Relaxed surfaces of SrCs2Li4Si8Ge16P24 (P4/m)

Miller indices refer to the conventional cell with roughly a = 13.2 Å, c = 7.2 Å. A slab's termination, or an adsorbate's site, needn't be the most stable one. Unless it was free, the lattice is the bulk crystal's, which may come from another functional.

A (110) slab (4 Cs, 32 Ge, 8 Li, 48 P, 16 Si and 2 Sr atoms), relaxed in r2SCAN+rVV10:
110
Lattice="7.1576 0 0 0 18.6659 0 0 0 39.3509" pbc="T T F"
Ge 3.579 0.328 8.724
Ge 0 0.282 8.814
P 1.792 1.846 9.236
P 5.366 1.846 9.236
Li 0 3.53 9.235
Ge 3.579 17.973 11.127
Ge 0 17.979 11.179
Li 0 13.043 11.363
P 3.579 15.574 11.445
Si 1.813 2.118 11.452
Si 5.344 2.118 11.452
P 0 15.596 11.542
P 0 3.406 11.96
P 3.579 3.465 11.977
P 1.794 0.11 12.465
P 5.364 0.11 12.465
Si 1.827 15.101 12.805
Si 5.331 15.101 12.805
P 1.776 12.868 13.167
P 5.382 12.868 13.167
Ge 0 3.682 14.314
Ge 3.579 3.754 14.338
Ge 3.579 12.488 14.689
Ge 0 12.654 14.738
P 1.842 16.149 14.795
P 5.316 16.149 14.795
Sr 3.579 0.013 14.917
Cs 1.777 9.297 15.121
Cs 5.381 9.297 15.121
P 1.795 2.481 15.211
P 5.363 2.481 15.211
Ge 0 6.005 15.246
Ge 3.579 6.096 15.332
Ge 0 15.021 15.638
Ge 3.579 14.831 15.69
P 1.771 5.749 16.849
P 5.387 5.749 16.849
Si 1.817 3.535 17.201
Si 5.34 3.535 17.201
P 1.842 18.39 17.449
P 5.315 18.39 17.449
Li 0 12.65 17.554
P 0 15.173 18.003
P 3.579 15.042 18.069
Ge 3.579 9.654 18.246
Li 0 6.757 18.357
Ge 0 9.595 18.43
P 0 2.96 18.452
P 3.579 3.02 18.549
Si 1.83 16.416 18.549
Si 5.328 16.416 18.549
Ge 0 0.598 18.561
P 1.776 11.181 18.593
P 5.381 11.181 18.593
Ge 3.579 0.645 18.759
Ge 3.579 8.688 20.592
P 3.579 6.312 20.802
Ge 0 8.735 20.79
Si 1.83 11.583 20.802
Si 5.328 11.583 20.802
P 1.776 16.817 20.758
P 5.381 16.817 20.758
P 0 6.373 20.899
Ge 0 18.404 20.921
Li 0 2.576 20.994
Ge 3.579 18.345 21.105
P 0 12.825 21.348
P 3.579 12.957 21.282
Li 0 15.349 21.796
P 1.842 9.609 21.902
P 5.315 9.609 21.902
Si 1.817 5.798 22.149
Si 5.34 5.798 22.149
P 1.771 3.584 22.502
P 5.387 3.584 22.502
Ge 0 12.977 23.713
Ge 3.579 13.168 23.661
Ge 3.579 3.237 24.019
Ge 0 3.327 24.105
P 1.795 6.852 24.14
P 5.363 6.852 24.14
Cs 1.777 0.036 24.23
Cs 5.381 0.036 24.23
Sr 3.579 9.32 24.434
P 1.842 11.849 24.556
P 5.316 11.849 24.556
Ge 0 15.345 24.613
Ge 3.579 15.511 24.662
Ge 3.579 5.578 25.013
Ge 0 5.651 25.037
P 1.776 15.13 26.184
P 5.382 15.13 26.184
Si 1.827 12.898 26.546
Si 5.331 12.898 26.546
P 1.794 9.223 26.886
P 5.364 9.223 26.886
P 0 5.927 27.391
P 3.579 5.868 27.374
P 0 12.403 27.809
Si 1.813 7.215 27.899
Si 5.344 7.215 27.899
P 3.579 12.425 27.906
Li 0 14.956 27.988
Ge 0 10.02 28.172
Ge 3.579 10.026 28.224
Li 0 5.803 30.116
P 1.792 7.487 30.115
P 5.366 7.487 30.115
Ge 0 9.051 30.537
Ge 3.579 9.005 30.627

A (100) slab (2 Cs, 16 Ge, 4 Li, 24 P, 8 Si and 1 Sr atoms), relaxed in r2SCAN+rVV10:
55
Lattice="7.1576 0 0 0 13.1988 0 0 0 29.5788" pbc="T T F"
Cs 5.47 6.705 8.365
Li 1.625 2.17 9.345
P 5.341 10.416 9.341
P 1.778 10.439 9.36
P 0.009 0.329 10.232
P 3.528 0.386 10.18
Ge 3.536 9.097 10.235
Ge 7.156 9.222 10.322
Si 5.323 12.22 10.639
Ge 0.077 4.334 10.721
Ge 3.538 4.539 10.681
Si 1.795 12.2 10.724
Ge 3.572 2.206 11.741
Ge 0.004 2.078 11.832
P 5.421 5.33 11.942
P 1.777 5.383 12.026
Li 0.01 7.201 12.217
Ge 3.558 10.055 12.579
Ge 7.136 10.219 12.654
P 5.305 11.644 12.835
P 1.811 11.617 12.895
P 1.81 1.923 13.282
P 5.345 1.927 13.257
Si 5.354 4.109 13.846
Si 1.827 4.104 13.868
P 3.565 8.508 14.416
P 7.147 8.616 14.426
Sr 3.579 0 14.789
P 0.011 4.583 15.153
P 3.593 4.691 15.163
Si 1.804 9.09 15.732
Si 5.331 9.095 15.711
P 1.812 11.271 16.322
P 5.347 11.276 16.297
P 1.853 1.555 16.744
P 5.346 1.582 16.683
Ge 0.022 2.98 16.925
Ge 3.6 3.144 17
Li 7.148 5.998 17.361
P 5.38 7.816 17.552
P 1.737 7.869 17.637
Ge 7.154 11.121 17.747
Ge 3.586 10.993 17.838
Si 1.834 0.979 18.94
Si 5.363 0.999 18.855
Ge 3.619 8.66 18.897
Ge 7.081 8.864 18.858
Ge 0.002 3.977 19.257
Ge 3.621 4.101 19.344
P 7.149 12.87 19.347
P 3.629 12.812 19.399
P 1.817 2.783 20.238
P 5.38 2.76 20.219
Li 5.532 11.028 20.234
Cs 1.687 6.494 21.214

A (111) slab (4 Cs, 32 Ge, 8 Li, 48 P, 16 Si and 2 Sr atoms), relaxed in r2SCAN+rVV10 with the first 42 atoms held:
110
Lattice="15.0146 0 0 3.4121 14.6218 0 0 0 27.6429" pbc="T T F"
P 8.337 4.228 11.726
P 7.597 9.817 11.706
Si 11.538 0.112 11.753
Ge 0.112 0.455 11.766
Li 5.294 12.906 11.795
P 11.919 5.02 12.016
P 10.777 11.713 12.203
Li 13.771 3.264 12.292
Cs 3.234 2.566 12.416
P 14.182 8.091 12.522
P 9.537 0.259 12.825
Ge 6.294 4.551 12.923
P 13.174 0.927 13.058
Si 9.923 5.003 13.114
P 2.419 9.967 13.177
Ge 16.07 11.932 13.294
Ge 13.467 6.093 13.458
P 2.178 6.289 13.549
Ge 7.722 13.731 13.647
Si 16.078 8.228 13.738
P 9.349 7.084 13.773
Si 7.127 10.185 13.905
P 13.856 11.329 13.87
Ge 15.483 4.683 13.996
P 6.012 12.125 14.094
Ge 9.738 12.32 14.185
Ge 7.135 6.481 14.348
P 5.771 8.446 14.466
Si 13.282 13.411 14.529
P 6.619 2.865 14.585
Ge 16.911 13.863 14.72
P 10.256 3.533 14.818
P 9.023 10.322 15.121
Cs 1.545 1.226 15.227
Li 6.022 0.527 15.351
P 12.428 6.7 15.44
P 11.287 13.393 15.627
Li 2.896 5.508 15.848
Ge 4.667 3.337 15.877
Si 8.255 3.679 15.89
P 15.608 8.597 15.937
P 14.868 14.185 15.917
P 17.204 14.008 8.029
Ge 9.307 0.341 8.19
Ge 11.212 8.025 8.31
P 6.79 0.736 8.424
Ge 2.932 9.1 8.387
P 8.984 11.487 8.73
P 10.094 5.781 8.821
Si 10.275 13.198 8.857
P 13.423 6.542 8.959
Ge 0.875 0.207 9.077
Cs 5.338 4.095 9.056
Si 13.042 1.052 9.242
P 12.443 12.942 9.402
P 15.833 9.43 9.628
P 10.984 1.36 9.891
P 3.881 11.056 9.917
P 14.767 2.158 10.047
Ge 17.541 12.947 10.124
Li 10.326 3.708 10.212
Ge 8.132 6.118 10.179
Si 11.688 6.378 10.287
Ge 15.123 7.337 10.449
P 3.702 7.771 10.411
Li 6.133 8.112 10.554
Ge 6.113 0.587 10.792
P 11.132 8.469 10.776
Si 8.844 11.621 10.931
Si 2.577 9.604 11.003
Sr 13.283 10.482 10.956
Ge 2.229 5.96 11.075
P 15.472 12.64 11.12
P 7.765 13.566 11.285
Ge 11.477 13.751 11.384
Ge 9.05 7.956 11.611
Ge 14.155 10.458 16.032
Ge 11.728 4.662 16.259
P 15.44 4.847 16.358
P 7.733 5.773 16.523
Si 5.613 8.81 16.64
Ge 5.961 12.454 16.568
Si 14.361 6.793 16.712
Sr 9.922 7.932 16.687
Ge 13.68 3.205 16.851
P 12.073 9.944 16.867
Li 17.072 10.301 17.089
P 4.488 10.643 17.232
Ge 8.082 11.076 17.194
Li 9.467 0.084 17.431
Si 11.517 12.035 17.356
Ge 5.664 5.467 17.519
Ge 15.073 12.295 17.464
P 5.026 1.634 17.596
P 4.309 7.358 17.726
P 8.809 2.432 17.752
P 7.372 8.983 18.015
P 10.762 5.471 18.241
Si 6.751 2.739 18.401
Ge 3.903 3.584 18.566
Cs 17.867 14.318 18.586
P 9.782 11.871 18.684
Si 12.93 5.215 18.786
P 13.111 12.632 18.822
P 14.221 6.927 18.912
P 13.003 3.055 19.219
Ge 5.258 9.313 19.256
Ge 11.993 10.389 19.333
Ge 10.486 3.45 19.453
P 6.001 4.406 19.614

A (101) slab (4 Cs, 32 Ge, 8 Li, 48 P, 16 Si and 2 Sr atoms), relaxed in r2SCAN+rVV10 with the first 42 atoms held:
110
Lattice="13.1988 0 0 0 15.0146 0 0 0 28.6213" pbc="T T F"
P 12.839 7.417 12.139
Ge 4.009 7.292 12.206
P 10.448 11.119 12.153
Ge 10.058 14.757 12.229
Si 9.1 3.348 12.264
Ge 8.785 6.936 12.4
Cs 6.599 10.058 12.722
Ge 2.234 13.959 12.662
Ge 11.077 6.02 12.896
Si 4.099 1.732 13.14
Li 6.022 5.581 13.135
Ge 4.59 13.118 13.118
Ge 2.967 5.277 13.299
P 2.751 9.003 13.301
P 1.937 1.159 13.441
P 0.409 12.595 13.402
Ge 9.1 12.686 13.353
P 11.633 0.833 13.617
Si 0.919 7.888 13.965
P 5.396 0.147 14.06
P 4.556 3.728 14.139
P 8.643 3.096 14.482
P 7.803 6.678 14.562
Si 12.28 13.951 14.656
P 1.566 5.991 15.004
P 11.262 5.665 15.181
P 12.79 9.244 15.219
Ge 10.232 1.547 15.322
Ge 4.098 9.153 15.269
P 10.448 12.836 15.321
Li 7.176 1.243 15.487
Si 9.1 5.092 15.481
Ge 8.609 8.721 15.503
Ge 2.121 0.804 15.725
Cs 6.599 11.781 15.899
Ge 10.965 7.879 15.959
Ge 4.414 14.903 16.222
Si 4.099 3.477 16.357
Ge 3.141 7.082 16.392
Ge 9.19 14.547 16.415
P 2.751 10.72 16.468
P 0.359 14.422 16.483
P 9.015 14.432 7.8
P 11.728 2.232 8.415
P 1.615 4.088 8.351
Si 9.821 1.294 8.527
Si 11.571 10.999 8.578
Ge 3.616 5.54 8.756
P 10.162 9.364 8.762
P 13.131 5.414 8.945
Cs 6.738 7.922 8.91
Ge 10.394 13.069 8.953
Ge 8.654 4.689 9.182
P 8.074 2.364 9.351
Ge 11.147 4.183 9.589
Ge 2.053 12.19 9.587
Li 7.227 14.781 9.62
Ge 4.213 11.25 9.927
P 0.121 10.94 10.118
Ge 9.232 11.117 10.068
P 2.691 7.247 10.208
Ge 2.999 3.694 10.301
P 1.82 14.387 10.284
P 11.648 14.164 10.574
P 5.387 13.183 10.681
Si 3.927 14.805 10.69
Si 0.904 6.083 10.847
P 4.544 1.934 10.923
Sr 0.005 1.744 11.021
Li 2.085 9.612 10.968
Li 10.901 8.81 11.14
P 8.379 1.386 11.441
P 7.827 4.974 11.434
Si 12.27 12.274 11.612
P 11.274 3.838 11.986
P 1.461 4.216 11.965
P 1.925 2.986 16.635
P 11.738 2.608 16.657
Si 0.929 9.565 17.009
P 5.372 1.851 17.188
P 4.82 5.438 17.181
Li 2.298 13.029 17.481
Sr 13.194 5.081 17.601
P 8.655 4.89 17.698
Li 11.114 12.227 17.653
Si 12.295 0.741 17.775
Si 9.272 7.034 17.931
P 7.811 8.656 17.941
P 1.551 7.675 18.048
Ge 10.199 3.13 18.321
P 11.378 7.452 18.337
P 10.508 14.592 18.413
P 13.078 10.899 18.503
Ge 3.967 10.721 18.554
Ge 8.986 10.589 18.694
Ge 2.052 2.642 19.033
Li 5.972 7.058 19.001
Ge 11.146 9.649 19.034
P 5.125 4.46 19.271
Ge 4.545 2.135 19.439
P 0.067 1.41 19.676
Ge 2.804 8.77 19.668
Cs 6.461 13.917 19.712
Ge 9.582 1.285 19.865
P 3.037 12.475 19.86
Si 1.628 10.84 20.043
Si 3.378 5.53 20.095
P 1.471 4.592 20.206
P 11.584 2.736 20.27
P 4.184 7.406 20.821
